Relaxed structures: Fm-3m Cu(111) on I4/mmm K2UO4(001)

10 cells of Cu(111) on 3 of K2UO4(001), with [1-21] along [010]; the film is strained by +2.5% and −1.3% in the plane and −0.2% along its normal. The learned potential PET-MAD placed the film on the substrate, for up to three pairs of terminations. DFT then relaxed up to 6 Å on each side of the interface, with the rest of the substrate held and the rest of the film rigid, and the same atoms of each slab alone.

The interface (Cu60K18O36U9), relaxed in r2SCAN+rVV10:
123
Lattice="4.3129 0 0 0 12.9388 0 0 0 43.2" pbc="T T F"
O 4.308 0.007 6.817
K 2.154 2.157 6.766
O 4.308 4.32 6.817
K 2.154 6.47 6.766
O 4.308 8.633 6.817
K 2.154 10.783 6.766
O 2.152 0.001 8.721
U 4.309 0.004 8.734
O 4.304 2.16 8.727
O 2.152 4.314 8.721
U 4.309 4.317 8.734
O 4.304 6.473 8.727
O 2.152 8.627 8.721
U 4.309 8.63 8.734
O 4.304 10.786 8.727
O 4.309 0.005 10.664
K 2.156 2.163 10.73
O 4.309 4.318 10.664
K 2.156 6.476 10.73
O 4.309 8.63 10.664
K 2.156 10.789 10.73
K 0 0 13.282
O 2.156 2.156 13.341
K 0 4.313 13.282
O 2.156 6.469 13.341
K 0 8.626 13.282
O 2.156 10.782 13.341
O 2.156 0 15.277
O 0 2.156 15.277
U 2.156 2.156 15.277
O 2.156 4.313 15.277
O 0 6.469 15.277
U 2.156 6.469 15.277
O 2.156 8.626 15.277
O 0 10.782 15.277
U 2.156 10.782 15.277
O 2.156 2.156 17.213
O 2.156 6.469 17.213
O 2.156 10.782 17.213
K 0 0 17.272
K 0 4.313 17.272
K 0 8.626 17.272
O 0 0.002 19.777
K 2.155 2.229 19.812
K 2.156 10.71 19.812
K 2.154 6.469 19.863
O 4.311 4.451 19.951
O 4.311 8.487 19.951
U 0 0 21.685
O 2.156 0 21.672
O 4.312 2.186 21.686
O 4.312 10.752 21.684
O 2.154 4.319 21.865
U 4.311 4.31 21.885
O 2.154 8.619 21.864
U 4.311 8.629 21.884
O 4.312 6.469 22.029
K 2.156 2.054 23.632
K 2.156 10.884 23.632
O 4.312 12.937 23.575
K 2.157 6.47 23.724
O 4.308 4.129 23.833
O 4.308 8.812 23.832
Cu 4.293 3.905 26.032
Cu 4.294 9.036 26.034
Cu 4.305 1.294 26.401
Cu 4.305 6.471 26.439
Cu 4.305 11.649 26.401
Cu 2.146 0.002 26.471
Cu 2.13 2.604 26.51
Cu 2.135 5.166 26.494
Cu 2.135 7.776 26.493
Cu 2.131 10.338 26.51
Cu 3.676 0.001 28.441
Cu 3.693 2.622 28.383
Cu 3.686 5.146 28.398
Cu 3.686 7.796 28.398
Cu 3.694 10.32 28.383
Cu 1.506 1.294 28.47
Cu 1.488 3.889 28.457
Cu 1.51 6.471 28.473
Cu 1.488 9.053 28.457
Cu 1.506 11.648 28.469
Cu 3.046 6.471 30.448
Cu 0.881 0.001 30.488
Cu 3.043 1.306 30.458
Cu 0.875 2.592 30.48
Cu 3.035 3.883 30.457
Cu 0.875 5.177 30.484
Cu 0.875 7.764 30.484
Cu 3.035 9.059 30.457
Cu 0.875 10.35 30.48
Cu 3.043 11.635 30.458
Cu 2.362 0.001 32.519
Cu 0.205 1.295 32.519
Cu 2.362 2.589 32.519
Cu 0.205 3.883 32.519
Cu 2.362 5.177 32.519
Cu 0.205 6.471 32.519
Cu 2.362 7.764 32.519
Cu 0.205 9.058 32.519
Cu 2.362 10.352 32.519
Cu 0.205 11.646 32.519
Cu 1.669 1.291 34.543
Cu 3.826 2.585 34.543
Cu 1.669 3.878 34.543
Cu 3.826 5.172 34.543
Cu 1.669 6.466 34.543
Cu 3.826 7.76 34.543
Cu 1.669 9.054 34.543
Cu 3.826 10.348 34.543
Cu 1.669 11.642 34.543
Cu 3.826 12.936 34.543
Cu 3.138 1.291 36.559
Cu 0.981 2.585 36.559
Cu 3.138 3.879 36.559
Cu 0.981 5.173 36.559
Cu 3.138 6.467 36.559
Cu 0.981 7.76 36.559
Cu 3.138 9.054 36.559
Cu 0.981 10.348 36.559
Cu 3.138 11.642 36.559
Cu 0.981 12.936 36.559

The strained slab of Fm-3m Cu(111) alone (Cu60), relaxed in r2SCAN+rVV10:
60
Lattice="4.3129 0 0 0 12.9388 0 0 0 24" pbc="T T F"
Cu 2.181 0.002 6.908
Cu 0.025 1.296 6.909
Cu 2.181 2.589 6.909
Cu 0.024 3.883 6.908
Cu 2.181 5.177 6.908
Cu 0.024 6.471 6.908
Cu 2.181 7.765 6.908
Cu 0.024 9.059 6.908
Cu 2.181 10.353 6.908
Cu 0.025 11.647 6.908
Cu 3.674 0.002 8.933
Cu 1.517 1.296 8.933
Cu 3.674 2.589 8.933
Cu 1.517 3.883 8.933
Cu 3.674 5.177 8.933
Cu 1.517 6.471 8.933
Cu 3.674 7.765 8.933
Cu 1.518 9.059 8.933
Cu 3.674 10.353 8.933
Cu 1.517 11.647 8.933
Cu 0.868 0.002 10.97
Cu 3.025 1.296 10.97
Cu 0.868 2.59 10.97
Cu 3.025 3.884 10.97
Cu 0.869 5.178 10.97
Cu 3.025 6.472 10.97
Cu 0.868 7.766 10.97
Cu 3.025 9.059 10.969
Cu 0.868 10.353 10.969
Cu 3.025 11.647 10.97
Cu 2.346 0.002 13.015
Cu 0.189 1.296 13.015
Cu 2.346 2.59 13.015
Cu 0.189 3.884 13.015
Cu 2.346 5.178 13.015
Cu 0.189 6.471 13.015
Cu 2.346 7.765 13.015
Cu 0.189 9.059 13.015
Cu 2.346 10.353 13.015
Cu 0.189 11.647 13.015
Cu 1.653 1.292 15.039
Cu 3.81 2.586 15.039
Cu 1.653 3.879 15.039
Cu 3.81 5.173 15.039
Cu 1.653 6.467 15.039
Cu 3.81 7.761 15.039
Cu 1.653 9.055 15.039
Cu 3.81 10.349 15.039
Cu 1.653 11.643 15.039
Cu 3.81 12.937 15.039
Cu 3.121 1.292 17.055
Cu 0.965 2.586 17.055
Cu 3.121 3.88 17.055
Cu 0.965 5.173 17.055
Cu 3.121 6.467 17.055
Cu 0.965 7.761 17.055
Cu 3.121 9.055 17.055
Cu 0.965 10.349 17.055
Cu 3.121 11.643 17.055
Cu 0.965 12.937 17.055
